Relaxed structures: Pm-3m CsPbBr3(100) on P63mc AlN(10-10)

3 cells of CsPbBr3(100) on 7 of AlN(10-10), with [010] along [1-21-3]; the film is strained by +4.5% and −0.4% in the plane and −0.4% along its normal. The learned potential PET-MAD placed the film on the substrate, for up to three pairs of terminations. DFT then relaxed up to 6 Å on each side of the interface, with the rest of the substrate held and the rest of the film rigid, and the same atoms of each slab alone.

The interface (98 Al, 36 Br, 12 Cs, 98 N and 12 Pb atoms), relaxed in r2SCAN+rVV10:
256
Lattice="3.1016 4.9718 0 -15.5079 9.9436 0 0 0 53.76" pbc="T T F"
N -3.103 3.088 6.952
N -0.002 3.088 6.952
N -12.408 8.06 6.952
N -9.306 8.06 6.952
N -6.205 8.06 6.952
N -3.103 8.06 6.952
N -12.408 13.031 6.952
Al -6.206 4.838 7.149
Al -3.104 4.838 7.149
Al -0.003 4.838 7.149
Al -12.409 9.81 7.149
Al -9.308 9.81 7.149
Al -6.206 9.81 7.149
Al -12.409 14.782 7.149
Al -1.552 2.504 7.719
Al 1.55 2.504 7.719
Al -10.856 7.476 7.719
Al -7.755 7.476 7.719
Al -4.653 7.476 7.719
Al -1.552 7.476 7.719
Al -10.856 12.448 7.719
N -7.756 5.576 7.782
N -4.655 5.576 7.782
N -1.553 5.576 7.782
N 1.548 5.576 7.782
N -13.96 10.548 7.782
N -10.858 10.548 7.782
N -7.756 10.548 7.782
N -4.654 3.065 9.592
N -1.552 3.065 9.592
N 1.55 3.065 9.592
Al -4.654 4.949 9.628
Al -1.552 4.949 9.628
Al 1.55 4.949 9.628
N -10.857 8.037 9.592
N -7.755 8.037 9.592
N -4.654 8.037 9.592
Al -13.958 9.921 9.628
Al -10.857 9.921 9.628
Al -7.755 9.921 9.628
Al -4.654 9.921 9.628
N -10.857 13.008 9.592
N -0.002 0.586 10.478
Al -3.103 2.49 10.474
Al -0.001 2.49 10.474
N -6.205 5.558 10.478
N -3.103 5.558 10.478
N -0.002 5.558 10.478
Al -9.306 7.461 10.474
Al -6.204 7.461 10.474
Al -3.103 7.461 10.474
N -12.408 10.53 10.478
N -9.306 10.53 10.478
N -6.205 10.53 10.478
Al -12.407 12.433 10.474
Al -9.306 12.433 10.474
N -3.102 3.066 12.273
N 0 3.066 12.273
Al -6.203 4.963 12.273
Al -3.102 4.963 12.273
Al 0 4.963 12.273
N -12.406 8.038 12.273
N -9.305 8.038 12.273
N -6.203 8.038 12.273
N -3.102 8.038 12.273
Al -12.406 9.935 12.273
Al -9.305 9.935 12.273
Al -6.203 9.935 12.273
N -12.406 13.01 12.273
Al -12.406 14.907 12.273
Al -1.551 2.478 13.168
N -7.754 5.552 13.168
N -4.652 5.552 13.168
N -1.551 5.552 13.168
N 1.551 5.552 13.168
Al -10.855 7.449 13.168
Al -7.754 7.449 13.168
Al -4.652 7.449 13.168
Al -1.551 7.449 13.168
N -13.957 10.524 13.168
N -10.855 10.524 13.168
N -7.754 10.524 13.168
Al -13.957 12.421 13.168
Al -10.855 12.421 13.168
N -4.652 3.066 14.959
N -1.551 3.066 14.959
N 1.551 3.066 14.959
Al -4.652 4.963 14.959
Al -1.551 4.963 14.959
Al 1.551 4.963 14.959
N -10.855 8.038 14.959
N -7.754 8.038 14.959
N -4.652 8.038 14.959
Al -13.957 9.935 14.959
Al -10.855 9.935 14.959
Al -7.754 9.935 14.959
Al -4.652 9.935 14.959
N -10.855 13.01 14.959
N 0 0.58 15.854
Al -3.102 2.478 15.854
Al 0 2.478 15.854
N -6.203 5.552 15.854
N -3.102 5.552 15.854
N 0 5.552 15.854
Al -9.305 7.449 15.854
Al -6.203 7.449 15.854
Al -3.102 7.449 15.854
N -12.406 10.524 15.854
N -9.305 10.524 15.854
N -6.203 10.524 15.854
Al -12.406 12.421 15.854
Al -9.305 12.421 15.854
N -3.102 3.066 17.645
N 0 3.066 17.645
Al -6.203 4.963 17.645
Al -3.102 4.963 17.645
Al 0 4.963 17.645
N -12.406 8.038 17.645
N -9.305 8.038 17.645
N -6.203 8.038 17.645
N -3.102 8.038 17.645
Al -12.406 9.935 17.645
Al -9.305 9.935 17.645
Al -6.203 9.935 17.645
N -12.406 13.01 17.645
Al -12.406 14.907 17.645
Al -1.551 2.478 18.54
N -7.754 5.552 18.54
N -4.652 5.552 18.54
N -1.551 5.552 18.54
N 1.551 5.552 18.54
Al -10.855 7.449 18.54
Al -7.754 7.449 18.54
Al -4.652 7.449 18.54
Al -1.551 7.449 18.54
N -13.957 10.524 18.54
N -10.855 10.524 18.54
N -7.754 10.524 18.54
Al -13.957 12.421 18.54
Al -10.855 12.421 18.54
N -4.644 3.083 20.312
N -1.534 3.071 20.322
N 1.543 3.063 20.346
Al -7.747 4.969 20.329
Al -1.549 4.971 20.324
Al 1.562 4.963 20.337
N -10.866 8.023 20.345
N -7.751 8.041 20.344
N -4.65 8.041 20.317
Al -13.976 9.937 20.345
Al -10.855 9.924 20.327
Al -4.645 4.984 20.351
Al -7.757 9.94 20.353
N -10.863 13.009 20.353
Al -3.096 2.496 21.176
Al -0.01 2.463 21.231
N -6.211 5.561 21.222
N -3.071 5.566 21.224
N 0.011 5.567 21.191
Al -9.302 7.439 21.233
Al -6.187 7.448 21.218
Al -3.096 7.454 21.18
N -12.412 10.526 21.185
N -9.33 10.498 21.236
N -6.185 10.52 21.212
Al -12.417 12.421 21.238
Al -9.309 12.378 21.236
N -0.014 0.57 21.287
N -3.084 3.123 22.946
Al -12.413 9.908 22.947
Al 0.009 5.007 22.971
N -6.129 8.045 23.035
N -3.108 8.07 22.957
Al -6.2 9.949 23.031
N -0.029 3.095 23.052
Al -6.188 4.995 23.057
Al -3.073 5.017 23.083
N -12.407 8.01 23.066
N -9.31 8.021 23.054
Al -9.321 9.916 23.099
N -12.451 13.019 23.076
Al 3.086 4.964 23.161
Al -1.55 7.508 23.742
Al -1.605 2.467 23.831
N -4.641 5.524 23.838
Al -4.583 7.308 23.804
Al -7.707 7.483 23.827
N -7.748 10.464 23.805
Al -10.878 12.35 23.838
N -7.756 5.617 23.924
N -1.463 5.676 23.898
Al -10.838 7.281 23.852
N -13.9 10.502 23.868
N -10.928 10.517 23.879
Al -14.002 12.324 23.853
N 1.485 5.6 23.966
Pb -0.051 5.402 25.924
Pb -12.299 10.192 25.896
Br -2.597 3.314 26.004
Br -3.351 7.763 26.079
Pb -8.113 5.258 26.203
Br -7.169 8.076 26.212
Br -11.099 12.899 26.249
Br 0.936 2.566 26.265
Br -10.607 7.644 26.28
Br -6.648 5.34 29.104
Br -1.791 1.815 29.16
Br -12.315 9.229 29.153
Cs -8.705 10.278 29.179
Cs -3.101 6.512 29.672
Cs -13.405 13.089 29.741
Pb -1.946 2.265 32.052
Br -4.531 3.922 32.052
Br -0.395 4.751 32.052
Pb -7.115 5.579 32.052
Br -9.7 7.237 32.052
Br -5.565 8.065 32.052
Pb -12.285 8.894 32.052
Br -14.869 10.551 32.052
Br -10.734 11.38 32.052
Br -1.946 2.265 34.98
Br -7.115 5.579 34.98
Cs -2.98 6.408 34.98
Br -12.285 8.894 34.98
Cs -8.149 9.723 34.98
Cs -13.319 13.037 34.98
Pb -1.946 2.265 37.908
Br -4.531 3.922 37.908
Br -0.395 4.751 37.908
Pb -7.115 5.579 37.908
Br -9.7 7.237 37.908
Br -5.565 8.065 37.908
Pb -12.285 8.894 37.908
Br -14.869 10.551 37.908
Br -10.734 11.38 37.908
Br -1.946 2.265 40.837
Br -7.115 5.579 40.837
Cs -2.98 6.408 40.837
Br -12.285 8.894 40.837
Cs -8.149 9.723 40.837
Cs -13.319 13.037 40.837
Br -4.54 3.916 43.736
Br -0.41 4.758 43.723
Br -9.709 7.23 43.736
Br -5.579 8.072 43.723
Br -14.879 10.545 43.736
Br -10.748 11.387 43.723
Pb -1.954 2.269 43.903
Pb -7.123 5.583 43.903
Pb -12.292 8.898 43.903
Cs -2.98 6.406 46.105
Cs -8.149 9.72 46.105
Cs -13.319 13.035 46.105
Br -1.965 2.255 46.777
Br -7.135 5.569 46.777
Br -12.304 8.884 46.777

The strained slab of Pm-3m CsPbBr3(100) alone (36 Br, 12 Cs and 12 Pb atoms), relaxed in r2SCAN+rVV10:
60
Lattice="3.1016 4.9718 0 -15.5079 9.9436 0 0 0 33.6" pbc="T T F"
Pb -2.038 2.31 6.606
Pb -7.199 5.627 6.586
Pb -12.368 8.937 6.575
Br -0.417 4.736 6.944
Br -9.581 7.134 6.92
Br -5.556 8.047 6.922
Br -14.75 10.448 6.883
Br -10.723 11.357 6.913
Br -4.413 3.823 6.997
Cs -8.176 9.724 9.337
Cs -13.328 13.035 9.32
Br -1.705 2.065 9.373
Br -6.956 5.458 9.37
Cs -3.019 6.435 9.376
Br -12.113 8.767 9.361
Pb -1.942 2.256 12.331
Br -4.527 3.913 12.331
Br -0.391 4.742 12.331
Pb -7.111 5.571 12.331
Br -9.696 7.228 12.331
Br -5.561 8.056 12.331
Pb -12.281 8.885 12.331
Br -14.865 10.542 12.331
Br -10.73 11.371 12.331
Br -1.942 2.256 15.26
Br -7.111 5.571 15.26
Cs -2.976 6.399 15.26
Br -12.281 8.885 15.26
Cs -8.145 9.714 15.26
Cs -13.315 13.028 15.26
Pb -1.942 2.256 18.188
Br -4.527 3.913 18.188
Br -0.391 4.742 18.188
Pb -7.111 5.571 18.188
Br -9.696 7.228 18.188
Br -5.561 8.056 18.188
Pb -12.281 8.885 18.188
Br -14.865 10.542 18.188
Br -10.73 11.371 18.188
Br -1.942 2.256 21.116
Br -7.111 5.571 21.116
Cs -2.976 6.399 21.116
Br -12.281 8.885 21.116
Cs -8.145 9.714 21.116
Cs -13.315 13.028 21.116
Br -4.536 3.907 24.015
Br -0.406 4.749 24.003
Br -9.705 7.221 24.015
Br -5.575 8.063 24.003
Br -14.875 10.536 24.015
Br -10.744 11.378 24.003
Pb -1.95 2.26 24.182
Pb -7.119 5.574 24.182
Pb -12.288 8.889 24.182
Cs -2.976 6.397 26.384
Cs -8.146 9.711 26.384
Cs -13.315 13.026 26.384
Br -1.961 2.246 27.056
Br -7.131 5.561 27.056
Br -12.3 8.875 27.056

The interface (98 Al, 36 Br, 12 Cs, 98 N and 12 Pb atoms), relaxed in r2SCAN+rVV10:
256
Lattice="3.1016 4.9718 0 -15.5079 9.9436 0 0 0 53.76" pbc="T T F"
N -3.103 3.088 7.049
N -0.002 3.088 7.049
N -12.408 8.06 7.049
N -9.306 8.06 7.049
N -6.205 8.06 7.049
N -3.103 8.06 7.049
N -12.408 13.031 7.049
Al -6.206 4.838 7.245
Al -3.104 4.838 7.245
Al -0.003 4.838 7.245
Al -12.409 9.81 7.245
Al -9.308 9.81 7.245
Al -6.206 9.81 7.245
Al -12.409 14.782 7.245
Al -1.552 2.504 7.815
Al 1.55 2.504 7.815
Al -10.856 7.476 7.815
Al -7.755 7.476 7.815
Al -4.653 7.476 7.815
Al -1.552 7.476 7.815
Al -10.856 12.448 7.815
N -7.756 5.576 7.878
N -4.655 5.576 7.878
N -1.553 5.576 7.878
N 1.548 5.576 7.878
N -13.96 10.548 7.878
N -10.858 10.548 7.878
N -7.756 10.548 7.878
N -4.654 3.065 9.688
N -1.552 3.065 9.688
N 1.55 3.065 9.688
Al -4.654 4.949 9.724
Al -1.552 4.949 9.724
Al 1.55 4.949 9.724
N -10.857 8.037 9.688
N -7.755 8.037 9.688
N -4.654 8.037 9.688
Al -13.958 9.921 9.724
Al -10.857 9.921 9.724
Al -7.755 9.921 9.724
Al -4.654 9.921 9.724
N -10.857 13.008 9.688
N -0.002 0.586 10.575
Al -3.103 2.49 10.571
Al -0.001 2.49 10.571
N -6.205 5.558 10.575
N -3.103 5.558 10.575
N -0.002 5.558 10.575
Al -9.306 7.461 10.571
Al -6.204 7.461 10.571
Al -3.103 7.461 10.571
N -12.408 10.53 10.575
N -9.306 10.53 10.575
N -6.205 10.53 10.575
Al -12.407 12.433 10.571
Al -9.306 12.433 10.571
N -3.102 3.066 12.369
N 0 3.066 12.369
Al -6.203 4.963 12.369
Al -3.102 4.963 12.369
Al 0 4.963 12.369
N -12.406 8.038 12.369
N -9.305 8.038 12.369
N -6.203 8.038 12.369
N -3.102 8.038 12.369
Al -12.406 9.935 12.369
Al -9.305 9.935 12.369
Al -6.203 9.935 12.369
N -12.406 13.01 12.369
Al -12.406 14.907 12.369
Al -1.551 2.478 13.265
N -7.754 5.552 13.265
N -4.652 5.552 13.265
N -1.551 5.552 13.265
N 1.551 5.552 13.265
Al -10.855 7.449 13.265
Al -7.754 7.449 13.265
Al -4.652 7.449 13.265
Al -1.551 7.449 13.265
N -13.957 10.524 13.265
N -10.855 10.524 13.265
N -7.754 10.524 13.265
Al -13.957 12.421 13.265
Al -10.855 12.421 13.265
N -4.652 3.066 15.055
N -1.551 3.066 15.055
N 1.551 3.066 15.055
Al -4.652 4.963 15.055
Al -1.551 4.963 15.055
Al 1.551 4.963 15.055
N -10.855 8.038 15.055
N -7.754 8.038 15.055
N -4.652 8.038 15.055
Al -13.957 9.935 15.055
Al -10.855 9.935 15.055
Al -7.754 9.935 15.055
Al -4.652 9.935 15.055
N -10.855 13.01 15.055
N 0 0.58 15.951
Al -3.102 2.478 15.951
Al 0 2.478 15.951
N -6.203 5.552 15.951
N -3.102 5.552 15.951
N 0 5.552 15.951
Al -9.305 7.449 15.951
Al -6.203 7.449 15.951
Al -3.102 7.449 15.951
N -12.406 10.524 15.951
N -9.305 10.524 15.951
N -6.203 10.524 15.951
Al -12.406 12.421 15.951
Al -9.305 12.421 15.951
N -3.102 3.066 17.741
N 0 3.066 17.741
Al -6.203 4.963 17.741
Al -3.102 4.963 17.741
Al 0 4.963 17.741
N -12.406 8.038 17.741
N -9.305 8.038 17.741
N -6.203 8.038 17.741
N -3.102 8.038 17.741
Al -12.406 9.935 17.741
Al -9.305 9.935 17.741
Al -6.203 9.935 17.741
N -12.406 13.01 17.741
Al -12.406 14.907 17.741
Al -1.551 2.478 18.637
N -7.754 5.552 18.637
N -4.652 5.552 18.637
N -1.551 5.552 18.637
N 1.551 5.552 18.637
Al -10.855 7.449 18.637
Al -7.754 7.449 18.637
Al -4.652 7.449 18.637
Al -1.551 7.449 18.637
N -13.957 10.524 18.637
N -10.855 10.524 18.637
N -7.754 10.524 18.637
Al -13.957 12.421 18.637
Al -10.855 12.421 18.637
N -4.644 3.073 20.428
N -1.549 3.079 20.421
N 1.551 3.065 20.445
Al -4.651 4.978 20.438
Al -1.551 4.978 20.437
Al 1.55 4.968 20.441
N -10.85 8.034 20.445
N -7.766 8.043 20.422
N -4.662 8.04 20.433
Al -10.854 9.937 20.443
Al -7.758 9.947 20.44
Al -4.661 9.947 20.449
Al -13.95 9.951 20.443
N -10.85 13.02 20.424
N -0.005 0.584 21.314
Al -3.085 2.473 21.286
Al -0.017 2.467 21.296
N -6.197 5.548 21.319
N -3.099 5.562 21.329
N -0.005 5.556 21.326
Al -9.29 7.434 21.322
Al -6.232 7.436 21.289
Al -3.101 7.449 21.269
N -12.398 10.524 21.328
N -9.306 10.518 21.331
N -6.215 10.521 21.332
Al -12.382 12.408 21.297
Al -9.314 12.412 21.304
N -3.08 3.104 23.099
N -0.035 3.093 23.139
N -6.253 8.037 23.096
N -12.414 8.062 23.12
N -3.089 8.069 23.109
N -12.379 13.037 23.124
Al -0.002 0.019 23.168
Al -6.205 5 23.186
Al -3.095 5.003 23.188
Al -0.008 4.991 23.182
N -9.273 8.045 23.178
Al -6.224 9.937 23.2
Al -12.388 9.965 23.203
Al -9.311 9.954 23.185
Al -10.859 7.327 23.739
Al -1.527 7.344 23.709
Al -4.681 7.369 23.701
Al -13.954 12.3 23.673
Al -1.571 2.362 23.903
N -7.765 5.497 23.944
N -13.961 10.57 23.929
Al -10.843 12.34 23.93
N 1.547 5.543 23.968
N -4.642 5.608 23.996
N -1.55 5.604 24.006
Al -7.733 7.285 23.962
N -10.842 10.541 24.007
N -7.773 10.551 24.012
Br -1.999 2.991 26.331
Br -10.675 13.261 26.309
Br -7.056 7.661 26.391
Cs 1.381 4.328 26.755
Cs -9.449 10.086 26.821
Cs -3.523 6.224 26.895
Pb -7.803 6.116 29.12
Pb -13.134 9.128 29.222
Pb -2.65 2.625 29.288
Br -5.298 4.136 29.263
Br -10.484 7.484 29.324
Br -0.064 0.983 29.537
Br -1.114 5.091 29.568
Br -11.503 11.676 29.74
Br -6.224 8.362 29.866
Br -2.682 2.586 32.115
Cs 1.454 3.415 32.115
Br -7.851 5.901 32.115
Cs -3.716 6.729 32.115
Br -13.02 9.215 32.115
Cs -8.885 10.044 32.115
Br -0.097 0.929 35.044
Pb -2.682 2.586 35.044
Br -5.266 4.244 35.044
Br -1.131 5.072 35.044
Pb -7.851 5.901 35.044
Br -10.436 7.558 35.044
Br -6.3 8.387 35.044
Pb -13.02 9.215 35.044
Br -11.47 11.701 35.044
Br -2.682 2.586 37.972
Cs 1.454 3.415 37.972
Br -7.851 5.901 37.972
Cs -3.716 6.729 37.972
Br -13.02 9.215 37.972
Cs -8.885 10.044 37.972
Br -0.097 0.929 40.9
Pb -2.682 2.586 40.9
Br -5.266 4.244 40.9
Br -1.131 5.072 40.9
Pb -7.851 5.901 40.9
Br -10.436 7.558 40.9
Br -6.3 8.387 40.9
Pb -13.02 9.215 40.9
Br -11.47 11.701 40.9
Br -2.576 2.501 43.887
Cs 1.469 3.385 43.905
Br -7.746 5.815 43.887
Cs -3.7 6.7 43.905
Br -12.915 9.13 43.887
Cs -8.87 10.014 43.905
Br -0.009 0.846 46.334
Br -5.179 4.161 46.334
Br -1.139 5.068 46.333
Br -10.348 7.476 46.334
Br -6.308 8.383 46.333
Br -11.477 11.697 46.333
Pb -2.785 2.651 46.685
Pb -7.955 5.965 46.685
Pb -13.124 9.28 46.685

The strained slab of Pm-3m CsPbBr3(100) alone (36 Br, 12 Cs and 12 Pb atoms), relaxed in r2SCAN+rVV10:
60
Lattice="3.1016 4.9718 0 -15.5079 9.9436 0 0 0 33.6" pbc="T T F"
Br -2.895 2.712 6.573
Br -8.045 6.045 6.57
Br -13.247 9.394 6.57
Cs 1.654 3.296 7.272
Cs -3.497 6.632 7.278
Cs -8.666 9.9 7.271
Pb -13.006 9.224 9.445
Pb -2.663 2.588 9.452
Pb -7.829 5.906 9.452
Br -0.06 0.919 9.634
Br -5.219 4.247 9.628
Br -0.99 4.995 9.57
Br -10.395 7.55 9.612
Br -6.148 8.308 9.566
Br -11.32 11.622 9.552
Br -2.704 2.594 12.484
Cs 1.431 3.422 12.484
Br -7.873 5.908 12.484
Cs -3.738 6.737 12.484
Br -13.043 9.223 12.484
Cs -8.907 10.051 12.484
Br -0.119 0.936 15.412
Pb -2.704 2.594 15.412
Br -5.289 4.251 15.412
Br -1.153 5.079 15.412
Pb -7.873 5.908 15.412
Br -10.458 7.565 15.412
Br -6.322 8.394 15.412
Pb -13.043 9.223 15.412
Br -11.492 11.709 15.412
Br -2.704 2.594 18.341
Cs 1.431 3.422 18.341
Br -7.873 5.908 18.341
Cs -3.738 6.737 18.341
Br -13.043 9.223 18.341
Cs -8.907 10.051 18.341
Br -0.119 0.936 21.269
Pb -2.704 2.594 21.269
Br -5.289 4.251 21.269
Br -1.153 5.079 21.269
Pb -7.873 5.908 21.269
Br -10.458 7.565 21.269
Br -6.322 8.394 21.269
Pb -13.043 9.223 21.269
Br -11.492 11.709 21.269
Br -2.599 2.508 24.256
Cs 1.447 3.393 24.274
Br -7.768 5.822 24.256
Cs -3.722 6.707 24.274
Br -12.937 9.137 24.256
Cs -8.892 10.022 24.274
Br -0.031 0.854 26.703
Br -5.201 4.168 26.703
Br -1.161 5.075 26.701
Br -10.37 7.483 26.703
Br -6.33 8.39 26.701
Br -11.499 11.704 26.701
Pb -2.808 2.658 27.054
Pb -7.977 5.973 27.054
Pb -13.146 9.287 27.054
